Relaxed point defects in YTm3S6 (R3)

Each is one defect in a periodic cell, named by the atoms that it adds and removes. Nearby atoms may have rearranged, and its site needn't be the most stable one. Unless it was free, the lattice is the bulk crystal's, which may come from another functional.

Ca in place of one Tm atom (CaS30Tm14Y5, charge +1), relaxed in r2SCAN:
50
Lattice="0 -7.8498 -6.1074 10.1972 -5.8874 0 -3.3991 -9.8123 6.1074" pbc="T T T"
Y 3.408 -9.823 -5.675
S 7.925 -13.498 -4.58
S 4.808 -11.823 -4.562
S 0.974 -9.998 -4.542
Tm 3.44 -13.749 -3.403
Tm -0.102 -8.055 -3.17
Tm 0.012 -11.855 -2.786
Tm 6.861 -11.734 -2.754
Ca 3.494 -5.994 -2.395
S 5.801 -17.755 -1.63
S 2.413 -15.525 -1.579
S -1.321 -13.808 -1.648
S 5.502 -13.727 -1.552
S 5.715 -9.624 -1.566
S 8.877 -7.932 -1.587
S 6.031 -6.004 -1.567
S 2.354 -12.007 -1.516
S 9.224 -11.979 -1.545
S -1.058 -9.743 -1.486
S 1.979 -8.039 -1.519
S 2.355 -3.672 -1.408
Tm 0.071 -15.819 -0.499
Tm 6.795 -15.684 -0.283
Tm 3.389 -9.859 -0.29
Tm 0.015 -3.921 -0.31
Y 6.782 -19.472 0.194
Y 3.514 -13.748 0.204
Y 6.835 -7.825 0.288
Y 0.022 -7.887 0.389
S 4.473 -19.799 1.536
S 1.072 -17.4 1.458
S 4.701 -15.743 1.48
S 0.267 -13.979 1.51
S 7.777 -13.927 1.532
S 4.415 -11.628 1.539
S 8.165 -9.847 1.502
S 4.395 -8.051 1.49
S 1.101 -5.698 1.507
S -1.528 -15.08 1.559
S -2.415 -11.495 1.55
S 1.324 -9.934 1.569
Tm 3.364 -17.686 2.729
Tm 6.817 -11.766 2.697
Tm -0.163 -11.676 2.934
Tm 3.392 -9.857 3.334
Tm 6.659 -15.679 3.358
S 5.77 -13.501 4.583
S 2.032 -11.792 4.557
S -1.229 -9.99 4.693
Tm 3.43 -13.699 5.823

Ca in place of one Tm atom (CaS30Tm14Y5, charge +3), loosely relaxed in r2SCAN:
50
Lattice="0 -7.8498 -6.1074 10.1972 -5.8874 0 -3.3991 -9.8123 6.1074" pbc="T T T"
Y 3.32 -9.754 -5.856
S 7.644 -13.599 -4.571
S 0.937 -10.005 -4.579
S 4.758 -11.641 -4.489
Tm -0.245 -7.889 -3.55
Tm 3.399 -13.59 -3.345
Tm -0.038 -11.796 -2.767
Tm 6.798 -11.79 -2.656
S 2.321 -15.475 -1.653
S 5.66 -17.791 -1.625
S -1.4 -13.76 -1.605
S 9.338 -12.021 -1.615
S 2.347 -11.903 -1.574
S 8.856 -7.927 -1.623
S 2.329 -3.658 -1.607
S 5.43 -13.743 -1.538
S -0.969 -9.596 -1.537
S 5.732 -9.63 -1.515
S 5.498 -6.177 -1.253
Tm -0.031 -15.705 -0.408
Tm 6.738 -15.748 -0.355
Tm 0.107 -3.979 -0.358
Tm 3.48 -10.033 -0.213
S 3.852 -6.831 -0.122
Y 6.822 -19.661 0.295
Y 3.338 -13.831 0.306
Y 7.082 -8.04 0.288
Y -0.282 -7.818 0.468
S 0.898 -13.807 1.328
S 1.07 -17.45 1.427
S -2.168 -15.904 1.351
S -2.393 -11.538 1.449
S 1.396 -9.704 1.433
S 4.662 -15.808 1.538
S 7.558 -13.907 1.482
S 8.199 -10.051 1.459
S 4.576 -7.974 1.508
S 1.083 -5.726 1.479
S 4.455 -19.878 1.587
S 4.343 -11.601 1.579
Tm -0.055 -11.736 2.648
Tm 3.345 -17.798 2.659
Tm 6.699 -11.791 2.806
Ca -0.119 -15.568 3.09
Tm 6.738 -15.715 3.334
Tm 3.219 -9.892 3.459
S -1.032 -9.937 4.43
S 2.001 -11.889 4.5
S 5.633 -13.595 4.561
Tm 3.367 -13.635 5.918

Ca in place of one Tm atom (CaS30Tm14Y5, charge +2, atomic moments summing to 0.7 μB), loosely relaxed in r2SCAN:
50
Lattice="0 -7.8498 -6.1074 10.1972 -5.8874 0 -3.3991 -9.8123 6.1074" pbc="T T T"
Y 3.313 -9.775 -5.861
S 7.635 -13.591 -4.603
S 0.951 -9.99 -4.569
S 4.749 -11.678 -4.541
Tm -0.271 -7.902 -3.543
Tm 3.445 -13.696 -3.431
Ca 3.274 -5.755 -2.922
Tm 0.013 -11.797 -2.756
Tm 6.779 -11.792 -2.709
S 2.262 -15.469 -1.655
S 5.64 -17.825 -1.554
S -1.391 -13.742 -1.595
S 5.435 -13.744 -1.551
S 9.3 -12.019 -1.604
S 2.425 -11.88 -1.612
S 5.729 -9.661 -1.574
S 8.837 -7.91 -1.614
S 2.239 -3.615 -1.623
S -0.958 -9.595 -1.52
S 5.675 -6.07 -1.537
Tm -0.059 -15.707 -0.362
Tm 6.735 -15.736 -0.361
Tm 0.021 -3.94 -0.333
Tm 3.537 -9.998 -0.156
S 4.142 -7.005 -0.102
Y 6.897 -7.974 0.226
Y 6.817 -19.665 0.311
Y 3.311 -13.805 0.259
Y -0.26 -7.81 0.472
S 1.036 -17.458 1.43
S -2.179 -15.894 1.407
S 0.886 -13.82 1.354
S -2.401 -11.525 1.444
S 1.384 -9.727 1.438
S 4.669 -15.774 1.505
S 7.576 -13.885 1.482
S 8.158 -9.921 1.506
S 1.079 -5.698 1.469
S 4.435 -19.867 1.559
S 4.33 -11.66 1.606
S 4.628 -8.212 1.816
Tm 3.342 -17.75 2.642
Tm -0.072 -11.74 2.652
Tm 6.71 -11.75 2.801
Tm 6.726 -15.71 3.33
Tm 3.206 -9.885 3.486
S -1.046 -9.923 4.433
S 1.968 -11.901 4.492
S 5.669 -13.583 4.567
Tm 3.365 -13.652 5.859

Ca in place of one Tm atom (CaS60Tm29Y10, charge -1), relaxed in r2SCAN:
100
Lattice="-3.3991 -1.9625 12.2149 13.5963 0 0 -3.3991 13.7372 6.1074" pbc="T T T"
S 11.254 0.215 1.524
S 8.157 1.914 1.529
S 4.461 0.156 1.59
S 1.304 1.941 1.587
Tm 0.003 0.006 2.778
Tm 6.791 -0.007 2.769
Tm 3.41 5.876 2.767
Tm 10.199 5.879 2.756
Tm 3.397 1.959 3.302
Tm 10.195 1.964 3.347
S 2.068 -0.006 4.583
S 8.88 -0.013 4.563
S -1.047 1.783 4.591
S 5.769 1.789 4.569
S 2.363 4.099 4.571
S 9.142 4.102 4.557
S -1.326 5.864 4.552
S 5.476 5.901 4.58
S 2.374 7.688 4.565
S 9.176 7.689 4.551
S -1.028 9.94 4.58
S 5.748 9.981 4.563
Tm 0.005 3.916 5.798
Tm 6.785 3.922 5.799
Tm 3.393 9.813 5.806
Tm 10.21 9.811 5.803
Y 0.003 -0.009 6.446
Y 6.814 0.006 6.428
Y 3.397 5.891 6.431
Y 10.201 5.892 6.415
Y 0.001 11.792 6.433
Y 6.802 11.775 6.423
S 4.398 -0.182 7.614
S 11.174 -0.177 7.638
S 1.067 2.178 7.63
S 7.859 2.192 7.625
S -2.046 3.891 7.609
S 4.752 3.887 7.625
S 0.976 5.724 7.619
S 7.79 5.722 7.617
S -2.343 8.062 7.635
S 4.462 8.068 7.633
S 1.358 9.77 7.628
S 8.156 9.768 7.625
S -2.417 11.595 7.642
S 4.392 11.596 7.634
Tm 3.416 1.944 8.883
Tm 10.205 1.979 8.887
Tm 6.804 7.847 8.87
Tm 0.004 7.854 8.869
Tm -0.008 3.924 9.448
Tm 6.794 3.937 9.445
Tm -3.405 9.811 9.458
Tm 3.393 9.81 9.454
S 2.475 0.171 10.658
S 9.148 0.168 10.669
S 5.497 1.983 10.681
S -1.384 2.053 10.66
S 2.369 3.759 10.667
S 9.132 3.767 10.682
S -1.044 6.07 10.66
S 5.74 6.068 10.659
S 2.071 7.832 10.671
S 8.873 7.83 10.671
S -1.03 9.649 10.665
S 5.77 9.645 10.661
S -4.444 11.939 10.683
S 2.369 11.936 10.688
Ca 0.001 -0.005 11.857
Tm 6.791 0.006 11.908
Tm -3.395 5.87 11.907
Tm 3.394 5.876 11.911
Tm 0.001 11.773 11.907
Tm 6.795 11.769 11.912
Y -3.38 1.949 12.534
Y 3.386 1.95 12.536
Y 6.796 7.842 12.524
Y -0.006 7.85 12.534
S 7.787 1.783 13.736
S -2.336 4.134 13.739
S 4.459 4.141 13.736
S 8.155 5.842 13.732
S 1.356 5.851 13.737
S -2.417 7.666 13.736
S 4.385 7.676 13.732
S 1.066 10.019 13.733
S 7.846 10.013 13.722
S -2.042 11.712 13.739
S 4.751 11.718 13.732
S 1.036 1.814 13.804
Tm -3.42 9.798 14.997
Tm 3.4 9.804 14.982
Tm -3.392 5.873 15.56
Tm 3.402 5.89 15.558
Tm 0.004 11.775 15.561
Tm 6.796 11.764 15.565
S -1.325 9.799 16.779
S 5.469 9.785 16.776
S -4.489 11.5 16.771
S 2.382 11.605 16.772
